Relaxed structures from a DFT study of cyclo[C(CH3)(SiH)CHCHCHCH] adsorbed on Sc/Si-terminated ScSi(010) (axes c < a < b)

They can include metastable forms and reference structures, such as a clean host or a free molecule. Learned potentials proposed many of the starting structures, and made any amorphous part.

A slab (C6H8Sc32Si33), relaxed in rev-vdW-DF2 with the first 32 atoms held:
79
Lattice="10.8048 0 0 -0.896 10.7675 0 0 0 25" pbc="T T F"
Sc 0.619 0.673 6
Sc 6.022 0.673 6
Sc 3.096 3.365 6
Sc 8.499 3.365 6
Sc 0.171 6.057 6
Sc 5.574 6.057 6
Sc 2.648 8.749 6
Sc 8.051 8.749 6
Si 3.321 0.673 6.562
Si 8.723 0.673 6.562
Si 0.395 3.365 6.562
Si 5.798 3.365 6.562
Si 2.873 6.057 6.562
Si 8.275 6.057 6.562
Si -0.053 8.749 6.562
Si 5.35 8.749 6.562
Si 4.559 2.019 8.182
Si 9.961 2.019 8.182
Si 1.634 4.711 8.182
Si 7.036 4.711 8.182
Si 4.111 7.403 8.182
Si 9.514 7.403 8.182
Si 1.186 10.095 8.182
Si 6.588 10.095 8.182
Sc 1.858 2.019 8.744
Sc 7.26 2.019 8.744
Sc 4.335 4.711 8.744
Sc 9.738 4.711 8.744
Sc 1.41 7.403 8.744
Sc 6.812 7.403 8.744
Sc 3.887 10.095 8.744
Sc 9.289 10.095 8.744
Sc 9.973 2.008 10.918
Sc 1.628 4.706 10.925
Sc 7.045 4.7 10.942
Sc 4.105 7.402 10.939
Sc 1.182 10.095 10.933
Sc 6.585 10.1 10.947
Sc 4.57 2.015 10.952
Sc 9.508 7.402 10.953
Si 1.875 2.021 11.495
Si 7.259 2.014 11.511
Si 4.311 4.677 11.486
Si 9.738 4.714 11.473
Si 1.398 7.406 11.497
Si 6.83 7.432 11.492
Si 3.891 10.106 11.515
Si 9.283 10.084 11.512
Si 8.572 3.336 13.049
Si 5.551 6.05 12.964
Si 2.64 8.76 13.139
Si 0.628 0.665 13.16
Si 6.017 0.696 13.17
Si 3.121 3.356 13.166
Si 0.141 6.049 13.156
Si 8.058 8.729 13.188
Sc 3.319 0.679 13.593
Sc 8.73 0.68 13.591
Sc 0.42 3.36 13.562
Sc 2.85 6.062 13.613
Sc -0.05 8.742 13.594
Sc 8.199 5.946 13.701
Sc 5.354 8.736 13.655
Sc 5.959 3.512 13.946
Si 5.09 6.545 15.261
H 3.587 6.057 15.523
C 7.282 4.678 15.67
H 8.175 5.285 15.95
H 8.295 2.662 15.996
C 7.372 3.237 15.963
C 6.1 2.769 16.335
C 5.174 3.824 16.297
C 5.946 5.136 16.305
H 5.86 1.722 16.524
H 4.126 3.757 16.587
C 6.133 5.648 17.755
H 6.767 6.55 17.765
H 5.164 5.905 18.212
H 6.611 4.868 18.371

A slab (C6H8Sc32Si33), relaxed in rev-vdW-DF2 with the first 32 atoms held:
79
Lattice="10.8048 0 0 -0.896 10.7675 0 0 0 25" pbc="T T F"
Sc 0.619 0.673 6
Sc 6.022 0.673 6
Sc 3.096 3.365 6
Sc 8.499 3.365 6
Sc 0.171 6.057 6
Sc 5.574 6.057 6
Sc 2.648 8.749 6
Sc 8.051 8.749 6
Si 3.321 0.673 6.562
Si 8.723 0.673 6.562
Si 0.395 3.365 6.562
Si 5.798 3.365 6.562
Si 2.873 6.057 6.562
Si 8.275 6.057 6.562
Si -0.053 8.749 6.562
Si 5.35 8.749 6.562
Si 4.559 2.019 8.182
Si 9.961 2.019 8.182
Si 1.634 4.711 8.182
Si 7.036 4.711 8.182
Si 4.111 7.403 8.182
Si 9.514 7.403 8.182
Si 1.186 10.095 8.182
Si 6.588 10.095 8.182
Sc 1.858 2.019 8.744
Sc 7.26 2.019 8.744
Sc 4.335 4.711 8.744
Sc 9.738 4.711 8.744
Sc 1.41 7.403 8.744
Sc 6.812 7.403 8.744
Sc 3.887 10.095 8.744
Sc 9.289 10.095 8.744
Sc 4.563 2.014 10.928
Sc 9.96 2.009 10.937
Sc 1.635 4.708 10.945
Sc 7.021 4.699 10.937
Sc 4.111 7.401 10.946
Sc 9.512 7.397 10.944
Sc 1.188 10.104 10.943
Sc 6.588 10.09 10.929
Si 1.853 2.025 11.494
Si 7.267 2.014 11.486
Si 4.328 4.713 11.498
Si 9.71 4.685 11.495
Si 1.426 7.428 11.492
Si 6.806 7.398 11.495
Si 3.885 10.082 11.498
Si 9.287 10.096 11.497
Si 0.182 6.039 13.027
Si 6.03 0.662 13.147
Si 3.116 3.344 13.098
Si 8.044 8.749 13.133
Si 0.621 0.7 13.159
Si 8.501 3.342 13.164
Si 5.56 6.047 13.161
Si 2.662 8.743 13.176
Sc 3.333 0.669 13.562
Sc 8.721 0.663 13.574
Sc 5.804 3.347 13.564
Sc 8.268 6.045 13.625
Sc 5.355 8.745 13.578
Sc -0.051 8.775 13.606
Sc 0.413 3.39 13.678
Sc 2.854 6.03 13.686
Si -0.342 6.71 15.255
H 9.04 6.008 15.539
H 1.697 2.514 15.978
H 3.676 4.356 15.99
C 1.555 3.587 16.129
C 2.618 4.58 16.127
C 0.368 4.219 16.424
C 2.077 5.812 16.412
H 10.2 3.747 16.575
C 0.605 5.673 16.634
H 2.625 6.74 16.587
C 0.108 6.206 17.992
H 9.825 6.075 18.089
H 0.333 7.278 18.093
H 0.598 5.665 18.818

A slab (C6H8Sc32Si33), relaxed in rev-vdW-DF2 with the first 32 atoms held:
79
Lattice="10.8048 0 0 -0.896 10.7675 0 0 0 25" pbc="T T F"
Sc 0.619 0.673 6
Sc 6.022 0.673 6
Sc 3.096 3.365 6
Sc 8.499 3.365 6
Sc 0.171 6.057 6
Sc 5.574 6.057 6
Sc 2.648 8.749 6
Sc 8.051 8.749 6
Si 3.321 0.673 6.562
Si 8.723 0.673 6.562
Si 0.395 3.365 6.562
Si 5.798 3.365 6.562
Si 2.873 6.057 6.562
Si 8.275 6.057 6.562
Si -0.053 8.749 6.562
Si 5.35 8.749 6.562
Si 4.559 2.019 8.182
Si 9.961 2.019 8.182
Si 1.634 4.711 8.182
Si 7.036 4.711 8.182
Si 4.111 7.403 8.182
Si 9.514 7.403 8.182
Si 1.186 10.095 8.182
Si 6.588 10.095 8.182
Sc 1.858 2.019 8.744
Sc 7.26 2.019 8.744
Sc 4.335 4.711 8.744
Sc 9.738 4.711 8.744
Sc 1.41 7.403 8.744
Sc 6.812 7.403 8.744
Sc 3.887 10.095 8.744
Sc 9.289 10.095 8.744
Sc 4.56 2.001 10.936
Sc 9.958 2.041 10.943
Sc 1.614 4.711 10.937
Sc 7.03 4.708 10.937
Sc 4.108 7.399 10.939
Sc 9.52 7.411 10.949
Sc 1.207 10.097 10.942
Sc 6.601 10.098 10.957
Si 1.857 2.02 11.485
Si 7.257 2.023 11.505
Si 4.322 4.699 11.459
Si 9.72 4.732 11.515
Si 1.413 7.405 11.509
Si 6.79 7.38 11.475
Si 3.909 10.081 11.518
Si 9.313 10.119 11.479
Si 8.062 8.739 13.041
Si 0.641 0.699 13.14
Si 3.092 3.361 13.143
Si 5.545 6.029 13.079
Si 6.032 0.655 13.163
Si 8.485 3.405 13.17
Si 0.151 6.065 13.164
Si 2.681 8.741 13.172
Sc 3.322 0.677 13.578
Sc 8.752 0.702 13.613
Sc 0.397 3.369 13.578
Sc 5.777 3.358 13.555
Sc 2.867 6.036 13.557
Sc -0.04 8.78 13.624
Sc 8.226 6.114 13.701
Sc 5.412 8.71 13.71
Si 8.555 9.541 15.286
H 10.018 8.931 15.536
H 6.874 5.166 15.98
H 4.761 6.845 16.017
C 6.934 6.249 16.119
C 5.8 7.155 16.135
C 8.073 6.965 16.417
C 6.243 8.423 16.435
H 9.072 6.558 16.591
H 5.622 9.296 16.649
C 7.725 8.394 16.656
C 8.174 8.927 18.029
H 9.268 8.873 18.13
H 7.873 9.979 18.152
H 7.72 8.334 18.84

A slab (C6H8Sc32Si33), relaxed in rev-vdW-DF2 with the first 32 atoms held:
79
Lattice="10.8048 0 0 -0.896 10.7675 0 0 0 25" pbc="T T F"
Sc 0.619 0.673 6
Sc 6.022 0.673 6
Sc 3.096 3.365 6
Sc 8.499 3.365 6
Sc 0.171 6.057 6
Sc 5.574 6.057 6
Sc 2.648 8.749 6
Sc 8.051 8.749 6
Si 3.321 0.673 6.562
Si 8.723 0.673 6.562
Si 0.395 3.365 6.562
Si 5.798 3.365 6.562
Si 2.873 6.057 6.562
Si 8.275 6.057 6.562
Si -0.053 8.749 6.562
Si 5.35 8.749 6.562
Si 4.559 2.019 8.182
Si 9.961 2.019 8.182
Si 1.634 4.711 8.182
Si 7.036 4.711 8.182
Si 4.111 7.403 8.182
Si 9.514 7.403 8.182
Si 1.186 10.095 8.182
Si 6.588 10.095 8.182
Sc 1.858 2.019 8.744
Sc 7.26 2.019 8.744
Sc 4.335 4.711 8.744
Sc 9.738 4.711 8.744
Sc 1.41 7.403 8.744
Sc 6.812 7.403 8.744
Sc 3.887 10.095 8.744
Sc 9.289 10.095 8.744
Sc 4.56 1.977 10.942
Sc 9.96 2.056 10.929
Sc 1.597 4.712 10.943
Sc 9.523 7.423 10.937
Sc 1.215 10.089 10.944
Sc 6.596 10.111 10.914
Sc 7.032 4.7 10.952
Sc 4.101 7.38 10.95
Si 9.306 10.126 11.44
Si 1.86 2.017 11.485
Si 7.263 2.022 11.514
Si 4.307 4.67 11.466
Si 9.706 4.741 11.541
Si 1.407 7.403 11.53
Si 6.832 7.429 11.48
Si 3.911 10.058 11.531
Si 5.567 5.998 12.991
Si 8.085 8.842 13.034
Si 0.622 0.673 13.14
Si 3.071 3.343 13.137
Si 6.035 0.628 13.176
Si 8.482 3.396 13.175
Si 0.133 6.066 13.171
Si 2.671 8.737 13.189
Sc 3.316 0.671 13.59
Sc 8.741 0.696 13.558
Sc 5.767 3.338 13.636
Sc 0.396 3.356 13.585
Sc 2.866 6.032 13.648
Sc -0.091 8.75 13.601
Sc 5.464 8.651 13.702
Sc 8.176 6.228 13.878
Si 4.919 5.515 15.293
H 5.354 4.003 15.546
C 6.945 7.581 15.585
H 6.402 8.525 15.83
C 8.394 7.602 15.867
H 9.001 8.503 15.962
C 7.679 5.456 16.289
C 6.411 6.303 16.268
C 8.781 6.308 16.3
H 9.81 6.013 16.512
H 7.689 4.413 16.602
C 5.946 6.578 17.722
H 5.08 7.26 17.73
H 5.646 5.644 18.225
H 6.766 7.034 18.301
